Relaxed surfaces of MgIrO4 (Cmmm)

Miller indices refer to the conventional cell with roughly a = 6.3 Å, b = 6.5 Å, c = 3.1 Å. A slab's termination, or an adsorbate's site, needn't be the most stable one. Unless it was free, the lattice is the bulk crystal's, which may come from another functional.

A (010) slab (4 Ir, 4 Mg and 16 O atoms, net moment 4.3 μB), relaxed in r2SCAN:
24
Lattice="3.0974 0 0 0 6.3921 0 0 0 26.6016" pbc="T T F"
O 0 0 7.076
Ir 1.549 0 8.256
O 1.549 1.868 8.281
O 1.549 4.524 8.281
Mg 0 3.196 8.527
O 0 0 9.499
O 0 3.196 10.505
Mg 0 0 11.572
O 1.549 1.361 11.661
Ir 1.549 3.196 11.73
O 1.549 5.031 11.661
O 0 3.196 12.949
O 0 0 13.653
Ir 1.549 0 14.871
O 1.549 1.835 14.941
O 1.549 4.557 14.941
Mg 0 3.196 15.029
O 0 0 16.097
O 0 3.196 17.103
Mg 0 0 18.074
O 1.549 1.328 18.321
Ir 1.549 3.196 18.346
O 1.549 5.064 18.321
O 0 3.196 19.526

A (311) slab (6 Ir, 6 Mg and 24 O atoms, net moment 9.7 μB), relaxed in r2SCAN:
36
Lattice="5.5272 0 0 2.1511 6.9234 0 0 0 25.719" pbc="T T F"
O 5.019 0.02 7.11
O 6.233 4.659 8.143
Ir 6.633 6.376 8.644
O 1.836 1.815 8.74
Mg 5.765 2.853 8.862
O 4.417 1.431 9.129
O 5.024 6.492 9.611
O 2.332 6.09 9.92
Ir 2.782 1.511 10.26
Mg 3.907 4.945 10.53
O 5.442 3.761 10.551
O 2.637 3.407 10.769
O 1.174 1.551 11.398
O 3.845 1.129 11.736
Ir 6.592 3.442 12.004
Mg 5.518 0.027 12.072
O 3.759 5.777 12.278
O 6.454 5.35 12.508
O 5.016 3.499 13.211
O 2.184 3.072 13.441
Mg 3.801 1.898 13.647
Ir 4.878 5.406 13.715
O 5.474 0.796 13.983
O 2.618 0.374 14.321
O 3.306 5.441 14.95
Mg 2.036 3.903 15.189
O 6.028 5.087 15.168
Ir 1.01 0.414 15.459
O 3.61 2.759 15.798
O 0.918 2.356 16.108
O 4.902 0.494 16.59
Mg 5.705 5.995 16.857
O 1.955 0.11 16.979
Ir 4.837 2.472 17.075
O 5.237 4.189 17.576
O 4.3 1.905 18.609

A (111) slab (4 Ir, 4 Mg and 16 O atoms, net moment 4 μB), relaxed in r2SCAN:
24
Lattice="4.5778 0 0 0.1152 5.526 0 0 0 23.622" pbc="T T F"
O 1.385 1.149 7.2
O 1.072 3.817 7.25
Ir 2.108 2.573 8.002
Mg 0.114 5.417 8.075
O 3.568 1.645 8.645
O 3.162 4.286 8.753
O 0.915 0.046 9.831
O 1.452 2.907 9.779
Mg 4.525 1.713 10.532
Ir 2.36 4.489 10.529
O 3.086 0.547 11.32
O 3.64 3.403 11.273
O 0.938 1.805 12.349
O 1.492 4.661 12.302
Ir 2.218 0.719 13.093
Mg 4.631 3.496 13.09
O 3.126 2.301 13.843
O 3.663 5.163 13.791
O 1.415 0.922 14.869
O 1.01 3.564 14.977
Mg 4.579 5.318 15.547
Ir 2.47 2.635 15.62
O 3.506 1.391 16.372
O 3.193 4.06 16.422

A (110) slab (6 Ir, 6 Mg and 24 O atoms, net moment 6 μB), relaxed in r2SCAN with the first 14 atoms held:
36
Lattice="3.0974 0 0 0 9.1556 0 0 0 28.0491" pbc="T T F"
Mg 0 0.115 11.736
Mg 0 4.693 11.736
O 1.549 3.743 12.711
O 1.549 8.32 12.711
O 0 1.585 13.17
O 0 6.163 13.17
Ir 1.549 2.462 14.025
Ir 1.549 7.039 14.025
O 0 3.338 14.88
O 0 7.916 14.88
O 1.549 1.181 15.338
O 1.549 5.758 15.338
Mg 0 0.23 16.313
Mg 0 4.808 16.313
O 1.549 3.946 8.162
O 1.549 8.181 8.226
O 0 1.84 8.318
O 0 5.941 8.504
Mg 0 0.035 8.945
Ir 1.549 2.632 9.28
Ir 1.549 6.722 9.378
O 1.549 0.893 10.321
O 0 3.228 10.331
O 0 7.669 10.282
O 1.549 5.544 10.76
O 1.549 8.535 17.289
O 0 1.695 17.718
O 1.549 4.03 17.728
O 0 6.41 17.767
Ir 1.549 7.357 18.671
Ir 1.549 2.292 18.769
Mg 0 4.888 19.104
O 0 8.138 19.546
O 0 3.083 19.731
O 1.549 5.898 19.823
O 1.549 0.977 19.888

A (110) slab (10 Ir, 10 Mg and 40 O atoms, net moment 10 μB), relaxed in r2SCAN with the first 14 atoms held:
60
Lattice="3.0974 0 0 0 9.1556 0 0 0 37.2018" pbc="T T F"
Mg 0 0.23 16.313
Mg 0 4.808 16.313
O 1.549 3.858 17.287
O 1.549 8.436 17.287
O 0 1.7 17.746
O 0 6.278 17.746
Ir 1.549 2.577 18.601
Ir 1.549 7.155 18.601
O 0 3.454 19.456
O 0 8.031 19.456
O 1.549 1.296 19.915
O 1.549 5.874 19.915
Mg 0 0.345 20.889
Mg 0 4.923 20.889
O 1.549 3.935 8.201
O 1.549 8.14 8.236
O 0 1.843 8.354
O 0 5.91 8.544
Mg 0 0.009 8.911
Ir 1.549 2.63 9.328
Ir 1.549 6.693 9.417
O 1.549 0.883 10.316
O 0 7.662 10.29
O 0 3.225 10.385
O 1.549 5.536 10.811
Mg 0 0.116 11.699
Mg 0 4.676 11.854
O 1.549 8.365 12.686
O 1.549 3.758 12.77
O 0 1.585 13.129
O 0 6.207 13.168
Ir 1.549 2.43 14.034
Ir 1.549 7.078 14.017
O 0 3.299 14.905
O 0 7.948 14.869
O 1.549 1.141 15.329
O 1.549 5.783 15.324
O 1.549 4.012 21.873
O 1.549 8.526 21.878
O 0 1.854 22.297
O 0 6.362 22.333
Ir 1.549 2.723 23.167
Ir 1.549 7.231 23.185
O 0 8.102 24.034
O 0 3.569 24.073
O 1.549 1.395 24.432
O 1.549 5.944 24.516
Mg 0 0.478 25.348
Mg 0 5.038 25.503
O 1.549 8.774 26.39
O 0 1.928 26.817
O 1.549 4.27 26.886
O 0 6.647 26.912
Ir 1.549 7.617 27.785
Ir 1.549 2.524 27.874
Mg 0 5.144 28.291
O 0 8.399 28.657
O 0 3.311 28.847
O 1.549 1.219 29.001
O 1.549 6.169 28.966

A (100) slab (4 Ir, 4 Mg and 16 O atoms, net moment 4 μB), relaxed in r2SCAN:
24
Lattice="3.0974 0 0 0 6.5549 0 0 0 27.5778" pbc="T T F"
O 1.549 0 7.061
Ir 1.549 0 8.793
O 0 1.293 8.829
O 0 5.262 8.829
Mg 0 3.277 9.379
O 1.549 3.277 10.441
O 1.549 0 10.646
Mg 0 0 12.025
O 0 2.05 12.271
Ir 1.549 3.277 12.346
O 0 4.505 12.271
O 1.549 0 13.412
O 1.549 3.277 14.166
Ir 1.549 0 15.232
O 0 1.228 15.307
O 0 5.327 15.307
Mg 0 3.277 15.552
O 1.549 3.277 16.932
O 1.549 0 17.137
Mg 0 0 18.199
O 0 1.985 18.749
O 0 4.57 18.749
Ir 1.549 3.277 18.785
O 1.549 3.277 20.517

A (310) slab (12 Ir, 12 Mg and 48 O atoms, net moment 12 μB), relaxed in r2SCAN with the first 26 atoms held:
72
Lattice="6.1948 0 0 0 10.3388 0 0 0 26.478" pbc="T T F"
Mg 0 2.129 11.213
Mg 3.097 2.129 11.213
O 0 4.081 11.847
O 3.097 4.081 11.847
O 1.549 8.784 11.944
O 4.646 8.784 11.944
Ir 1.549 5.246 12.226
Ir 4.646 5.246 12.226
O 1.549 1.708 12.507
O 4.646 1.708 12.507
O 0 6.41 12.604
O 3.097 6.41 12.604
Mg 0 8.363 13.239
Mg 3.097 8.363 13.239
O 0 10.315 13.874
O 3.097 10.315 13.874
O 1.549 4.679 13.971
O 4.646 4.679 13.971
Ir 1.549 1.141 14.252
Ir 4.646 1.141 14.252
O 1.549 7.942 14.533
O 4.646 7.942 14.533
O 0 2.306 14.631
O 3.097 2.306 14.631
Mg 0 4.258 15.265
Mg 3.097 4.258 15.265
O 3.097 2.93 7.349
O 0 2.722 7.419
O 1.559 5.347 7.893
O 4.636 5.347 7.893
Ir 1.566 3.566 8.355
Ir 4.629 3.566 8.355
O 1.463 9.939 8.505
O 4.732 9.939 8.505
Mg 0 0.997 8.581
Mg 0 6.125 9.247
Mg 3.097 6.101 9.241
O 0 4.156 9.415
O 3.097 4.084 9.462
O 1.469 2.161 9.616
O 4.726 2.161 9.616
O 3.097 8.099 9.706
O 0 8.084 9.775
Ir 1.563 9.263 10.167
Ir 4.632 9.263 10.167
O 1.556 5.93 10.528
O 4.639 5.93 10.528
O 0 0.134 10.563
O 3.097 0.085 10.582
O 1.542 0.456 15.95
O 4.653 0.456 15.95
O 0 6.302 15.896
O 3.097 6.253 15.915
Ir 1.534 7.463 16.311
Ir 4.66 7.463 16.311
O 3.097 8.641 16.703
O 0 8.627 16.772
O 1.628 4.226 16.862
O 4.566 4.226 16.862
O 0 2.303 17.016
O 3.097 2.23 17.063
Mg 0 0.285 17.237
Mg 3.097 0.261 17.231
Mg 3.097 5.39 17.897
O 1.634 6.787 17.973
O 4.56 6.787 17.973
Ir 1.532 2.821 18.123
Ir 4.663 2.821 18.123
O 1.538 1.04 18.585
O 4.656 1.04 18.585
O 0 3.457 19.129
O 3.097 3.665 19.059

A (201) slab (5 Ir, 5 Mg and 20 O atoms, net moment 6.5 μB), relaxed in r2SCAN with the first 11 atoms held:
30
Lattice="5.5272 0 0 1.6403 5.2782 0 0 0 25.7708" pbc="T T F"
O 1.655 1.219 11.608
Mg 0 0 11.773
O 4.31 1.653 11.773
O 2.858 3.625 11.773
O 5.513 4.059 11.938
Ir 2.716 2 12.885
O 7.087 5.219 13.833
O 2.574 0.375 13.998
O 1.122 2.347 13.998
Mg 5.432 4 13.998
O 3.777 2.781 14.162
O 5.132 3.779 6.996
O 4.29 0.88 7.498
O 2.114 3.835 7.498
Mg 3.704 2.728 7.606
Ir 6.204 4.569 8.269
O 3.286 2.419 9.461
O 5.972 2.913 9.455
O 4.555 4.838 9.455
O 0.068 0.05 9.665
Mg 1.694 1.247 9.667
Ir 4.454 3.28 10.652
Ir 1.011 0.744 15.111
Mg 3.528 2.598 16.085
O 5.161 3.8 16.166
O 4.891 1.044 16.297
O 2.449 4.361 16.297
O 2.001 1.474 16.478
Ir 6.342 4.67 17.207
O 6.263 4.612 18.897
